Relaxed structures from a DFT study of a vacancy of As beside a vacancy of As in free-standing monolayer arsenene (buckled honeycomb)

They can include metastable forms and reference structures, such as a clean host or a free molecule. Learned potentials proposed many of the starting structures, and made any amorphous part.

A slab (As70, charge -2), relaxed in r2SCAN+rVV10:
70
Lattice="21.371 0 0 -10.6855 18.5078 0 0 0 17" pbc="T T F"
As -0.021 12.33 7.711
As 3.561 12.32 7.714
As 1.76 15.436 7.714
As 5.351 15.43 7.708
As 10.666 0.037 7.812
As 14.252 0.025 7.774
As 17.907 0.017 7.772
As -1.683 2.963 7.797
As 16.065 3.075 7.822
As 0.01 6.058 7.846
As 3.566 6.109 7.849
As -3.551 6.162 7.823
As -1.789 9.217 7.766
As 1.777 9.198 7.76
As 5.362 9.223 7.81
As 7.146 12.334 7.777
As -7.128 12.358 7.826
As -3.601 12.356 7.768
As 10.694 12.381 7.828
As -1.835 15.454 7.764
As 8.967 15.501 7.78
As -8.962 15.575 7.797
As 7.068 0.041 7.857
As 3.473 0.105 7.855
As 1.819 2.956 7.854
As 5.347 3.09 7.906
As 8.908 3.102 7.923
As 12.481 3.098 7.891
As 7.138 6.169 7.92
As 10.698 6.18 7.941
As 14.254 6.172 7.906
As 16.009 9.247 7.859
As 8.922 9.266 7.893
As 12.468 9.264 7.907
As -5.435 15.493 7.85
As 19.676 0.935 9.15
As 16.084 0.994 9.143
As 17.901 4.051 9.149
As -3.542 10.297 9.141
As -0.001 10.28 9.092
As 3.545 10.278 9.107
As -1.786 13.372 9.094
As 1.769 13.363 9.058
As 5.33 13.374 9.079
As -0.014 16.445 9.109
As 3.559 16.441 9.077
As 7.12 16.454 9.094
As 10.648 16.582 9.149
As 5.247 1.019 9.23
As 8.9 1.01 9.226
As 12.487 0.998 9.188
As 0.057 3.969 9.203
As 3.499 4.041 9.22
As 14.302 4.09 9.235
As -1.776 7.185 9.172
As 1.773 7.163 9.171
As 5.32 7.206 9.222
As 16.068 7.188 9.232
As 7.104 10.318 9.189
As 10.69 10.346 9.239
As 14.256 10.327 9.234
As -5.354 13.382 9.176
As 8.9 13.433 9.15
As 12.458 13.485 9.153
As -3.598 16.467 9.177
As -7.222 16.582 9.204
As 7.117 4.114 9.292
As 10.707 4.107 9.285
As 8.907 7.224 9.285
As 12.488 7.213 9.288

A slab (As70, charge -2), relaxed in HSE06:
70
Lattice="21.3954 0 0 -10.6977 18.5289 0 0 0 17" pbc="T T F"
As 1.778 9.196 7.741
As -0.025 12.338 7.678
As 3.563 12.326 7.685
As 5.35 15.443 7.687
As -1.843 15.472 7.743
As 1.759 15.453 7.688
As 10.679 0.041 7.813
As 14.265 0.028 7.777
As 17.919 0.014 7.773
As 3.489 0.112 7.845
As -1.678 2.949 7.804
As 1.84 2.963 7.849
As 16.084 3.077 7.844
As 0.011 6.048 7.849
As -3.557 6.159 7.838
As -1.796 9.216 7.754
As 5.374 9.228 7.806
As 7.156 12.341 7.768
As -7.141 12.37 7.831
As -3.612 12.365 7.752
As 10.707 12.392 7.835
As -5.453 15.516 7.846
As 8.97 15.513 7.767
As -8.982 15.604 7.797
As 7.078 0.045 7.859
As 5.363 3.096 7.925
As 12.499 3.104 7.923
As 3.577 6.108 7.855
As 7.155 6.175 7.946
As 14.269 6.176 7.943
As 8.938 9.273 7.914
As 12.484 9.27 7.938
As 16.023 9.251 7.872
As 8.925 3.109 7.95
As 10.715 6.186 7.982
As 1.767 13.372 9.018
As 5.327 13.384 9.049
As 16.1 0.985 9.147
As -3.541 10.309 9.128
As -0.001 10.289 9.06
As 3.545 10.286 9.079
As -1.787 13.383 9.06
As 8.904 13.451 9.138
As 12.47 13.511 9.148
As 3.557 16.45 9.054
As -0.017 16.455 9.084
As 7.119 16.462 9.075
As 19.689 0.92 9.156
As 5.259 1.017 9.231
As 8.912 1.003 9.23
As 12.499 0.99 9.195
As 0.069 3.955 9.202
As 3.51 4.047 9.229
As 17.935 4.045 9.156
As -1.772 7.189 9.167
As 1.776 7.168 9.16
As 5.325 7.218 9.224
As 16.095 7.195 9.249
As 7.107 10.33 9.186
As 14.277 10.343 9.244
As -5.358 13.4 9.162
As -3.603 16.482 9.161
As -7.238 16.611 9.197
As 10.642 16.589 9.152
As 7.13 4.118 9.312
As 10.722 4.108 9.316
As 14.325 4.089 9.263
As 8.917 7.235 9.311
As 12.506 7.223 9.322
As 10.703 10.364 9.254

A slab (As70, charge -2), relaxed in HSE06:
70
Lattice="21.3954 0 0 -10.6977 18.5289 0 0 0 17" pbc="T T F"
As 1.778 9.205 7.736
As -0.024 12.339 7.686
As 3.562 12.329 7.701
As 5.351 15.442 7.728
As -1.838 15.467 7.734
As 1.76 15.45 7.7
As 7.101 0.045 7.821
As 10.686 0.037 7.806
As 14.264 0.023 7.789
As 17.903 0.002 7.835
As 3.52 0.106 7.768
As 19.7 2.93 7.836
As 1.85 2.997 7.77
As 0.009 6.054 7.819
As 3.588 6.128 7.823
As 17.837 6.146 7.844
As -1.796 9.22 7.756
As 5.375 9.236 7.808
As 7.151 12.341 7.789
As -3.611 12.363 7.755
As 14.241 12.374 7.842
As -5.451 15.51 7.816
As 8.953 15.503 7.833
As 12.386 15.596 7.832
As 5.377 3.106 7.858
As 8.933 3.109 7.923
As 12.502 3.103 7.916
As 16.087 3.071 7.867
As 7.158 6.183 7.925
As 14.269 6.173 7.937
As 8.938 9.275 7.917
As 12.481 9.27 7.936
As 16.023 9.251 7.868
As 10.702 12.395 7.865
As 10.716 6.187 7.969
As 1.764 13.372 9.032
As 1.777 7.164 9.135
As -3.543 10.308 9.131
As -0.001 10.288 9.064
As 3.542 10.284 9.086
As -1.789 13.385 9.062
As 5.321 13.376 9.077
As -3.606 16.487 9.132
As -0.022 16.456 9.084
As 3.546 16.45 9.076
As 7.103 16.453 9.14
As 19.657 0.924 9.23
As 5.275 1.028 9.163
As 8.914 1.007 9.21
As 12.492 0.993 9.194
As 16.077 0.985 9.178
As 0.094 3.963 9.167
As 17.932 4.049 9.183
As 3.527 4.055 9.165
As -1.761 7.185 9.157
As 5.328 7.216 9.213
As 16.091 7.195 9.244
As 7.106 10.323 9.195
As 14.276 10.338 9.243
As -5.357 13.412 9.154
As 8.892 13.431 9.177
As 12.472 13.505 9.179
As -7.22 16.629 9.162
As 10.63 16.561 9.228
As 7.128 4.115 9.271
As 10.72 4.108 9.3
As 14.318 4.092 9.265
As 8.918 7.23 9.301
As 12.504 7.219 9.314
As 10.703 10.354 9.265

A slab (As70, charge +2), relaxed in HSE06:
70
Lattice="21.3954 0 0 -10.6977 18.5289 0 0 0 17" pbc="T T F"
As 19.748 2.679 7.291
As 16.092 2.998 7.271
As 12.483 3.081 7.303
As -3.468 6.075 7.347
As 14.288 6.161 7.268
As 12.481 9.278 7.311
As 10.708 12.468 7.337
As 10.676 6.189 7.417
As -5.312 9.268 7.42
As 8.921 9.324 7.439
As 7.118 12.379 7.422
As 5.26 15.388 7.35
As 8.887 15.497 7.376
As -8.96 15.823 7.427
As 7.133 18.435 7.384
As -0.071 18.476 7.413
As 3.531 18.481 7.373
As 0.102 6.271 7.516
As -1.762 9.229 7.535
As 3.511 12.322 7.497
As -7.136 12.439 7.466
As 1.691 15.409 7.491
As 8.844 3.173 7.584
As 1.784 9.266 7.591
As 5.353 9.263 7.59
As -0.061 12.349 7.598
As 4.294 0.064 7.737
As 7.136 6.197 7.728
As -3.582 12.335 7.653
As 3.622 6.152 7.814
As -5.304 15.347 7.806
As -1.9 15.467 7.767
As 5.427 3.101 8.196
As -3.92 18.438 8.288
As 0.114 3.967 8.352
As 17.939 3.919 8.639
As 14.321 4.097 8.635
As 16.037 1.008 8.725
As 12.451 1.063 8.724
As 1.964 2.726 8.736
As 16.069 7.108 8.689
As 12.535 7.207 8.687
As 14.209 10.282 8.742
As 10.762 10.384 8.715
As 12.415 13.605 8.725
As 7.034 16.393 8.731
As 19.765 0.624 8.754
As 10.806 4.125 8.791
As 5.322 13.389 8.792
As 8.936 13.432 8.757
As 3.532 16.448 8.771
As 10.472 16.766 8.764
As 8.992 1.085 8.857
As -1.806 7.113 8.854
As 9.02 7.309 8.885
As -3.58 10.201 8.914
As 3.568 10.318 8.941
As 7.18 10.363 8.857
As 1.765 13.38 8.906
As 0.011 16.516 8.936
As 1.774 7.25 9.032
As -0.024 10.273 8.951
As -7.13 16.566 8.976
As 5.4 7.302 9.102
As -5.429 13.231 9.051
As -1.807 13.342 9.051
As 7.339 4.249 9.245
As -3.633 16.253 9.373
As 3.671 4.312 9.46
As 5.247 1.156 9.732

A slab (As70, charge +2), relaxed in HSE06:
70
Lattice="21.3954 0 0 -10.6977 18.5289 0 0 0 17" pbc="T T F"
As 3.458 12.253 7.749
As 5.183 15.341 7.668
As 1.646 15.391 7.749
As 10.666 0.005 7.817
As 7.135 0.053 7.845
As 3.539 0.446 7.785
As 19.846 2.67 7.805
As 2.16 2.836 7.786
As 16.116 3.002 7.753
As 12.54 3.087 7.821
As -3.461 6.01 7.8
As 3.618 6.146 7.847
As 14.319 6.163 7.776
As 1.725 9.146 7.839
As -1.774 9.156 7.846
As 5.341 9.227 7.817
As -5.344 9.263 7.807
As 8.947 9.31 7.82
As 12.5 9.312 7.775
As -0.11 12.284 7.818
As 7.081 12.335 7.756
As -3.651 12.407 7.845
As 10.661 12.45 7.752
As -7.219 12.52 7.799
As -1.91 15.443 7.838
As 8.785 15.462 7.772
As 12.24 15.845 7.803
As 7.089 18.399 7.774
As 3.53 18.488 7.758
As 9.002 3.143 7.898
As 5.566 3.209 7.891
As 0.125 5.899 7.877
As 7.226 6.217 7.899
As 10.759 6.208 7.856
As -5.523 15.681 7.876
As 18.008 3.87 9.131
As 1.727 13.345 9.147
As 5.259 13.335 9.102
As 12.359 13.653 9.129
As 6.919 16.343 9.11
As 3.484 16.409 9.103
As 19.642 0.577 9.221
As 12.518 1.017 9.185
As 16.048 0.969 9.157
As 8.956 1.064 9.243
As 5.397 1.153 9.229
As 0.247 3.707 9.203
As 3.702 4.09 9.23
As 14.395 4.108 9.167
As -1.69 7.031 9.21
As 16.136 7.144 9.164
As 5.404 7.217 9.244
As 12.594 7.267 9.188
As -0.014 10.24 9.232
As 3.538 10.243 9.182
As -3.566 10.289 9.204
As 7.143 10.326 9.184
As 10.758 10.406 9.166
As 14.258 10.396 9.164
As -1.833 13.39 9.231
As 8.867 13.407 9.155
As -5.45 13.542 9.209
As -0.055 16.465 9.182
As 10.325 16.717 9.218
As -7.36 16.882 9.202
As 7.303 4.212 9.332
As 10.838 4.161 9.253
As 1.825 7.102 9.253
As 9.026 7.3 9.253
As -3.631 16.551 9.251

A slab (As70, charge +1, net moment 1 μB), relaxed in HSE06:
70
Lattice="21.3954 0 0 -10.6977 18.5289 0 0 0 17" pbc="T T F"
As 5.192 15.349 7.741
As 10.679 0.009 7.815
As 7.137 0.058 7.808
As 3.5 0.45 7.762
As 19.852 2.668 7.822
As 2.136 2.804 7.762
As 16.129 2.994 7.783
As 12.558 3.089 7.82
As 5.563 3.212 7.817
As -3.455 6.015 7.814
As 3.613 6.153 7.804
As 10.768 6.219 7.836
As 14.328 6.167 7.78
As 1.724 9.151 7.839
As 5.342 9.242 7.811
As -5.339 9.274 7.818
As 8.95 9.33 7.817
As 12.501 9.328 7.779
As -0.108 12.293 7.834
As 3.461 12.262 7.778
As 7.081 12.355 7.799
As -7.222 12.538 7.813
As 10.652 12.472 7.782
As 1.654 15.397 7.779
As -1.909 15.452 7.841
As 8.777 15.48 7.848
As 12.231 15.865 7.82
As 7.097 18.393 7.845
As 3.547 18.487 7.801
As 9.017 3.149 7.856
As 0.119 5.894 7.88
As 7.234 6.234 7.854
As -1.775 9.162 7.862
As -3.655 12.417 7.864
As -5.536 15.694 7.881
As 18.013 3.873 9.138
As 5.242 13.322 9.142
As 12.352 13.67 9.136
As 3.464 16.409 9.142
As 12.502 1.023 9.185
As 16.043 0.974 9.198
As 8.939 1.074 9.201
As 5.387 1.169 9.163
As 0.249 3.701 9.199
As 3.703 4.083 9.158
As 14.388 4.109 9.166
As 10.827 4.163 9.218
As -1.696 7.029 9.21
As 1.826 7.089 9.226
As 16.129 7.146 9.159
As 5.396 7.203 9.197
As 9.015 7.296 9.217
As 12.582 7.267 9.17
As -0.021 10.236 9.23
As 3.526 10.228 9.178
As -3.578 10.291 9.208
As 7.132 10.314 9.182
As 10.747 10.406 9.163
As 14.248 10.402 9.157
As 1.711 13.342 9.161
As -1.845 13.398 9.23
As 8.859 13.405 9.198
As -5.464 13.554 9.21
As 6.916 16.348 9.187
As -0.073 16.472 9.181
As -3.645 16.57 9.228
As -7.374 16.899 9.199
As 19.678 0.581 9.251
As 7.29 4.21 9.259
As 10.339 16.753 9.253

A slab (As70, charge +1, net moment 1 μB), relaxed in HSE06:
70
Lattice="21.3954 0 0 -10.6977 18.5289 0 0 0 17" pbc="T T F"
As 19.8 2.634 7.747
As 7.174 0.029 7.823
As 3.596 0.363 7.805
As 16.129 2.975 7.782
As 12.578 3.07 7.829
As 5.613 3.163 7.834
As -3.462 6.025 7.755
As 0.103 5.968 7.831
As 3.634 6.146 7.802
As 7.248 6.223 7.847
As 10.78 6.203 7.828
As 14.327 6.151 7.762
As -1.767 9.187 7.813
As 1.756 9.174 7.81
As 5.362 9.24 7.815
As -5.328 9.27 7.768
As 8.961 9.322 7.811
As 12.508 9.313 7.765
As -0.066 12.307 7.824
As 3.494 12.267 7.797
As 7.096 12.349 7.815
As -3.626 12.411 7.834
As -7.2 12.514 7.78
As 10.665 12.458 7.779
As 5.211 15.344 7.779
As -1.864 15.446 7.847
As 1.692 15.398 7.812
As 8.79 15.461 7.844
As -9.139 15.829 7.808
As 0.014 18.521 7.833
As 3.566 18.473 7.836
As 9.05 3.13 7.859
As -5.491 15.663 7.867
As 7.104 18.376 7.862
As 2.189 2.668 8.028
As 0.169 3.732 9.033
As 18.012 3.893 9.092
As 16.127 7.147 9.109
As 12.58 7.249 9.15
As 10.752 10.383 9.149
As 14.263 10.378 9.119
As 12.379 13.633 9.116
As 19.721 0.569 9.22
As 12.508 1.014 9.205
As 16.057 0.97 9.215
As 5.441 1.14 9.212
As 8.959 1.06 9.208
As 3.777 4.09 9.176
As 10.839 4.15 9.214
As 14.391 4.103 9.158
As -1.734 7.059 9.158
As 1.825 7.1 9.184
As 5.408 7.187 9.192
As 9.019 7.279 9.202
As -0.014 10.23 9.189
As 3.537 10.214 9.175
As -3.579 10.28 9.163
As 7.143 10.293 9.183
As 1.727 13.329 9.175
As 5.262 13.307 9.166
As -1.831 13.378 9.211
As 8.877 13.389 9.197
As -5.448 13.512 9.179
As 6.946 16.333 9.203
As 3.481 16.401 9.181
As -3.625 16.539 9.229
As -0.058 16.459 9.2
As 10.367 16.739 9.226
As -7.346 16.82 9.2
As 7.322 4.198 9.253

A slab (As70, charge +1, net moment 1 μB), relaxed in HSE06:
70
Lattice="21.3954 0 0 -10.6977 18.5289 0 0 0 17" pbc="T T F"
As -3.456 6.024 7.515
As -5.33 9.271 7.531
As -7.201 12.51 7.549
As 19.861 2.647 7.569
As 16.124 2.978 7.576
As 14.309 6.15 7.565
As -1.759 9.193 7.6
As 12.489 9.302 7.581
As -0.057 12.313 7.628
As -3.625 12.412 7.606
As 10.652 12.445 7.594
As 5.223 15.35 7.619
As 1.7 15.405 7.635
As -1.855 15.46 7.648
As 12.252 15.831 7.575
As 10.7 0.006 7.695
As 7.16 0.067 7.73
As 12.557 3.077 7.681
As 0.138 6.002 7.652
As 10.748 6.199 7.73
As 1.784 9.175 7.695
As 8.941 9.305 7.72
As 3.51 12.265 7.667
As 7.09 12.334 7.691
As 8.789 15.456 7.666
As -5.466 15.65 7.654
As 7.117 18.388 7.673
As 3.566 18.48 7.66
As 3.553 0.458 7.804
As 9.01 3.138 7.811
As 5.353 9.21 7.774
As 3.611 6.061 7.91
As 7.216 6.205 7.876
As 5.527 3.199 7.996
As 18.021 3.901 8.867
As -1.74 7.058 8.936
As 16.136 7.148 8.873
As -3.583 10.281 8.931
As 14.269 10.379 8.893
As 12.387 13.637 8.891
As 19.743 0.575 9.029
As 12.519 1.015 9.05
As 16.067 0.983 9.023
As 2.122 2.442 8.999
As 0.097 3.831 8.958
As 14.401 4.11 8.971
As 12.592 7.254 8.986
As -0.032 10.243 9.003
As 10.767 10.39 8.993
As 1.718 13.338 9.001
As 5.267 13.328 9.03
As -1.839 13.38 8.995
As 8.892 13.392 9.035
As -5.449 13.502 8.957
As 3.485 16.41 9.009
As 6.962 16.353 9.029
As -3.623 16.516 9.048
As -0.056 16.451 9.027
As 10.385 16.746 9.022
As -7.344 16.788 8.971
As 8.968 1.042 9.121
As 10.848 4.147 9.114
As 1.758 7.14 9.121
As 3.525 10.241 9.086
As 7.145 10.302 9.101
As 5.448 1.082 9.221
As 5.392 7.199 9.224
As 9.032 7.29 9.151
As 7.351 4.196 9.301
As 3.81 4.144 9.485

A slab (As70), relaxed in HSE06:
70
Lattice="21.3954 0 0 -10.6977 18.5289 0 0 0 17" pbc="T T F"
As 5.201 15.358 7.745
As 10.686 0.016 7.818
As 7.137 0.062 7.803
As 3.478 0.446 7.768
As -1.541 2.673 7.82
As 2.122 2.789 7.763
As 16.129 2.994 7.815
As 5.56 3.211 7.816
As -3.456 6.016 7.818
As 3.62 6.151 7.794
As 14.323 6.163 7.817
As 1.739 9.157 7.815
As 5.356 9.248 7.808
As -5.337 9.27 7.821
As 8.957 9.333 7.842
As 12.5 9.322 7.814
As -0.092 12.301 7.808
As 3.478 12.271 7.761
As 7.094 12.361 7.808
As -7.215 12.527 7.818
As 10.658 12.471 7.809
As 1.665 15.409 7.766
As -1.9 15.458 7.823
As -9.154 15.859 7.822
As 3.553 18.495 7.816
As 12.561 3.091 7.851
As 9.023 3.151 7.872
As 0.115 5.889 7.872
As 7.239 6.239 7.866
As 10.769 6.217 7.872
As -1.775 9.162 7.85
As -3.651 12.41 7.853
As 8.787 15.483 7.863
As -5.541 15.685 7.879
As 7.103 18.398 7.864
As 5.379 1.165 9.149
As 18.02 3.874 9.139
As 3.695 4.078 9.143
As 1.712 13.341 9.128
As 5.239 13.32 9.128
As 12.364 13.667 9.137
As 3.457 16.407 9.133
As 19.701 0.585 9.247
As 12.491 1.014 9.193
As 16.041 0.968 9.212
As 8.928 1.067 9.195
As 0.239 3.7 9.192
As 14.377 4.101 9.19
As 10.813 4.152 9.238
As -1.699 7.03 9.194
As 1.823 7.089 9.193
As 16.13 7.147 9.161
As 5.386 7.201 9.185
As 9 7.291 9.233
As 12.569 7.258 9.196
As -0.017 10.237 9.19
As 3.524 10.228 9.151
As -3.577 10.286 9.192
As 7.122 10.312 9.183
As 10.739 10.4 9.183
As 14.254 10.394 9.16
As -1.842 13.394 9.193
As 8.857 13.406 9.206
As -5.46 13.541 9.197
As 6.919 16.347 9.188
As -0.08 16.467 9.159
As -3.649 16.564 9.201
As 10.355 16.768 9.249
As -7.376 16.887 9.195
As 7.278 4.205 9.255

A slab (As70, charge -1, net moment 1 μB), relaxed in HSE06:
70
Lattice="21.3954 0 0 -10.6977 18.5289 0 0 0 17" pbc="T T F"
As -0.052 12.325 7.744
As 3.524 12.302 7.734
As 1.716 15.433 7.734
As 5.277 15.402 7.725
As 10.684 0.027 7.81
As 7.107 0.052 7.825
As 3.471 0.275 7.833
As -1.621 2.829 7.811
As 1.971 2.873 7.83
As 16.105 3.04 7.827
As 0.056 5.982 7.848
As -3.514 6.093 7.825
As 3.596 6.132 7.823
As -1.786 9.198 7.794
As 1.76 9.183 7.778
As 5.364 9.242 7.81
As 16.038 9.262 7.841
As -7.179 12.443 7.827
As -3.626 12.387 7.795
As 7.126 12.355 7.796
As 10.685 12.431 7.827
As -1.867 15.465 7.779
As 8.878 15.495 7.81
As -5.491 15.59 7.849
As -9.06 15.712 7.812
As 3.562 18.526 7.797
As 7.157 18.474 7.811
As 5.453 3.149 7.871
As 8.969 3.129 7.898
As 12.528 3.097 7.876
As 7.192 6.206 7.898
As 10.737 6.201 7.916
As 14.292 6.171 7.873
As 8.945 9.304 7.876
As 12.488 9.295 7.873
As -0.01 10.267 9.123
As 3.534 10.258 9.121
As -1.813 13.39 9.123
As 1.742 13.36 9.081
As 5.286 13.356 9.101
As 3.509 16.432 9.102
As 7.025 16.411 9.131
As -0.05 16.464 9.122
As 19.705 0.756 9.175
As 8.917 1.036 9.203
As 12.493 1.005 9.189
As 16.069 0.981 9.177
As 5.323 1.088 9.194
As 0.142 3.851 9.192
As 17.969 3.971 9.151
As 3.601 4.068 9.192
As 14.345 4.097 9.219
As -1.738 7.12 9.171
As 1.794 7.131 9.172
As 5.353 7.207 9.202
As 16.105 7.174 9.201
As -3.56 10.299 9.154
As 7.115 10.32 9.188
As 10.719 10.378 9.219
As 14.264 10.363 9.201
As 8.883 13.43 9.177
As -5.402 13.467 9.172
As 12.422 13.579 9.152
As -3.627 16.52 9.173
As -7.294 16.73 9.193
As 10.506 16.691 9.174
As 10.763 4.129 9.264
As 7.201 4.16 9.275
As 12.531 7.237 9.252
As 8.955 7.26 9.264

A slab (As70, charge -2, net moment 2 μB), relaxed in HSE06:
70
Lattice="21.3954 0 0 -10.6977 18.5289 0 0 0 17" pbc="T T F"
As 3.552 0.097 7.699
As 1.863 3.031 7.681
As 1.775 9.21 7.725
As -0.026 12.341 7.695
As 3.559 12.331 7.715
As 1.758 15.448 7.716
As -1.838 15.463 7.735
As 7.116 0.045 7.79
As 10.691 0.034 7.803
As 14.263 0.017 7.805
As 5.395 3.114 7.796
As 0.006 6.052 7.786
As 3.598 6.141 7.78
As 17.837 6.137 7.841
As -1.797 9.223 7.754
As 5.376 9.245 7.801
As 7.147 12.346 7.812
As -3.612 12.366 7.762
As 5.348 15.44 7.77
As -5.458 15.51 7.804
As 19.691 2.903 7.855
As 8.946 3.11 7.895
As 12.509 3.101 7.908
As 16.093 3.063 7.881
As 7.167 6.193 7.894
As 14.272 6.172 7.927
As 8.941 9.283 7.914
As 12.481 9.275 7.935
As 16.023 9.253 7.865
As 10.699 12.405 7.898
As 14.232 12.381 7.857
As 8.941 15.5 7.901
As 12.357 15.601 7.875
As 7.196 18.518 7.89
As 10.721 6.19 7.951
As 1.758 13.369 9.047
As 5.285 1.04 9.107
As 0.122 3.958 9.124
As 3.539 4.058 9.098
As -1.752 7.178 9.143
As 1.78 7.154 9.102
As -3.543 10.306 9.133
As -0.001 10.284 9.064
As 3.539 10.276 9.085
As -1.792 13.387 9.071
As 5.313 13.367 9.105
As 3.534 16.449 9.102
As -3.613 16.496 9.116
As -0.029 16.458 9.089
As -7.211 16.657 9.144
As 8.915 1.014 9.192
As 12.486 0.996 9.194
As 16.062 0.985 9.206
As 17.937 4.049 9.194
As 7.132 4.119 9.228
As 5.333 7.214 9.187
As 16.092 7.193 9.236
As 7.104 10.315 9.199
As 14.277 10.336 9.245
As -5.358 13.423 9.158
As 8.882 13.417 9.22
As 12.474 13.508 9.214
As 7.085 16.446 9.202
As 19.625 0.932 9.299
As 10.722 4.111 9.281
As 14.318 4.095 9.262
As 8.921 7.228 9.284
As 12.506 7.218 9.303
As 10.705 10.349 9.274
As 10.616 16.527 9.319

A slab (As70, charge +2), relaxed in r2SCAN+rVV10:
70
Lattice="21.371 0 0 -10.6855 18.5078 0 0 0 17" pbc="T T F"
As 19.717 2.7 7.375
As 16.075 2.998 7.378
As 12.483 3.083 7.419
As -3.468 6.068 7.45
As 14.275 6.152 7.41
As 5.261 15.362 7.449
As -0.056 18.473 7.444
As 10.686 6.184 7.542
As -5.317 9.248 7.52
As 12.474 9.263 7.462
As 7.112 12.358 7.535
As 10.69 12.437 7.465
As 1.708 15.387 7.513
As 8.871 15.467 7.493
As -8.97 15.768 7.511
As 7.116 18.397 7.469
As 3.534 18.462 7.452
As 8.886 3.164 7.644
As 0.096 6.229 7.605
As -1.758 9.208 7.583
As 1.789 9.237 7.638
As 8.92 9.308 7.554
As -0.05 12.321 7.603
As 3.519 12.295 7.56
As -7.142 12.405 7.559
As 5.352 9.241 7.665
As -3.583 12.321 7.653
As -1.88 15.439 7.687
As 4.161 0.082 7.774
As 3.618 6.139 7.835
As 7.147 6.192 7.775
As -5.326 15.345 7.769
As -3.88 18.43 8.007
As 5.462 3.09 8.12
As 0.1 3.933 8.496
As 1.986 2.647 8.649
As 17.921 3.917 8.748
As 19.741 0.631 8.814
As 12.434 1.046 8.811
As 16.02 1 8.823
As 14.317 4.082 8.769
As 16.065 7.104 8.816
As 12.528 7.195 8.84
As 12.404 13.573 8.843
As 3.513 16.426 8.846
As 7.018 16.373 8.847
As 8.97 1.057 8.891
As 10.804 4.118 8.91
As -1.796 7.112 8.941
As 14.212 10.274 8.878
As 10.745 10.365 8.858
As 1.75 13.362 8.939
As 5.303 13.363 8.893
As 8.922 13.407 8.887
As -0.009 16.482 8.926
As 10.466 16.748 8.851
As 9.002 7.289 8.993
As -3.563 10.214 8.966
As -0.021 10.263 8.99
As 3.555 10.292 9.008
As 7.164 10.336 8.965
As -1.806 13.349 9.03
As -7.137 16.556 9.02
As 1.786 7.221 9.089
As -5.402 13.26 9.076
As 5.391 7.261 9.158
As -3.616 16.319 9.246
As 7.323 4.221 9.263
As 3.673 4.221 9.408
As 5.355 1.124 9.625

A slab (As70, charge +2), relaxed in rev-vdW-DF2:
70
Lattice="21.5585 0 0 -10.7793 18.6702 0 0 0 17" pbc="T T F"
As -3.472 6.11 7.445
As -1.499 2.728 7.518
As 16.288 3.007 7.466
As 14.45 6.199 7.456
As -1.793 9.32 7.541
As -5.384 9.368 7.47
As 12.592 9.366 7.479
As 10.727 12.511 7.508
As -7.271 12.625 7.493
As -3.686 12.556 7.548
As 5.244 15.448 7.523
As 1.7 15.531 7.548
As 12.349 15.924 7.543
As 10.804 0.018 7.589
As 7.22 0.088 7.622
As 12.678 3.103 7.57
As 0.179 6.118 7.627
As 10.842 6.232 7.606
As 1.769 9.259 7.647
As 8.998 9.344 7.603
As -0.093 12.437 7.558
As 3.512 12.356 7.576
As 7.129 12.398 7.586
As 8.831 15.516 7.555
As -1.895 15.613 7.567
As -5.555 15.816 7.597
As 7.198 18.496 7.573
As 3.626 18.617 7.562
As 3.531 0.467 7.68
As 9.077 3.172 7.706
As 5.379 9.264 7.689
As 7.257 6.232 7.788
As 3.627 6.103 7.898
As 5.528 3.251 7.953
As 18.169 3.95 8.82
As 16.271 7.217 8.843
As 19.936 0.543 8.911
As 0.184 3.841 8.934
As 14.554 4.133 8.901
As -1.735 7.143 8.912
As 12.716 7.286 8.911
As -3.621 10.391 8.916
As 10.845 10.424 8.929
As 14.365 10.464 8.868
As -5.509 13.638 8.946
As 12.462 13.709 8.881
As 10.438 16.816 8.95
As 12.647 1.012 8.986
As 16.236 0.977 8.958
As 10.955 4.162 9.042
As -0.04 10.344 8.997
As 7.211 10.347 9.039
As 1.727 13.435 8.965
As 5.311 13.399 8.978
As 8.949 13.447 8.978
As -1.868 13.502 8.975
As 7.012 16.428 8.969
As 3.513 16.52 8.962
As -0.06 16.578 8.98
As -3.666 16.663 9.009
As -7.414 16.956 8.972
As 9.052 1.034 9.054
As 5.461 1.054 9.137
As 9.122 7.308 9.078
As 3.564 10.319 9.052
As 2.173 2.388 9.151
As 1.79 7.224 9.164
As 5.456 7.245 9.204
As 7.422 4.201 9.263
As 3.877 4.195 9.555

A slab (As70, charge +1, net moment 3 μB), relaxed in rev-vdW-DF2:
70
Lattice="21.5585 0 0 -10.7793 18.6702 0 0 0 17" pbc="T T F"
As 16.177 3.116 7.735
As 7.169 12.425 7.745
As 10.777 12.458 7.72
As 5.368 15.532 7.71
As 8.997 15.566 7.711
As 7.194 18.639 7.697
As 3.591 18.666 7.727
As 3.697 0 7.828
As 10.766 0 7.798
As -1.74 3.077 7.762
As 12.583 3.117 7.787
As -3.576 6.224 7.779
As 0.026 6.202 7.845
As 10.781 6.227 7.818
As 14.377 6.229 7.785
As -5.39 9.341 7.797
As -1.788 9.325 7.804
As 1.788 9.313 7.82
As 5.379 9.311 7.825
As 8.977 9.333 7.794
As 12.58 9.341 7.782
As -0.015 12.442 7.795
As 3.569 12.418 7.769
As -7.176 12.463 7.777
As -3.6 12.468 7.799
As -1.82 15.57 7.825
As 1.772 15.551 7.763
As -9.008 15.654 7.751
As 5.424 3.11 7.902
As 8.994 3.119 7.861
As 3.588 6.215 7.879
As 7.187 6.218 7.873
As -5.4 15.609 7.854
As -3.588 18.661 7.864
As 1.861 2.924 8.107
As 19.892 0.888 8.893
As 16.178 1.039 9.119
As 17.97 4.117 9.15
As 5.378 13.476 9.136
As 8.989 13.473 9.129
As 12.538 13.517 9.135
As 3.596 16.593 9.126
As 7.171 16.565 9.1
As 9.011 1.04 9.249
As 12.601 1.034 9.168
As 0.001 4.083 9.234
As 14.396 4.145 9.173
As 10.817 4.156 9.225
As -1.806 7.246 9.215
As 16.173 7.249 9.188
As 9.003 7.279 9.231
As 12.587 7.271 9.196
As -3.599 10.376 9.194
As -0.007 10.372 9.207
As 3.585 10.369 9.206
As 7.193 10.384 9.193
As 10.781 10.398 9.164
As 14.357 10.389 9.191
As -5.409 13.484 9.213
As -1.804 13.483 9.207
As 1.792 13.483 9.174
As 10.728 16.506 9.166
As 0.003 16.599 9.196
As -7.256 16.665 9.24
As 5.376 1.027 9.286
As 3.616 4.127 9.303
As 7.221 4.154 9.291
As 1.788 7.257 9.259
As 5.394 7.262 9.27
As -3.602 16.602 9.269
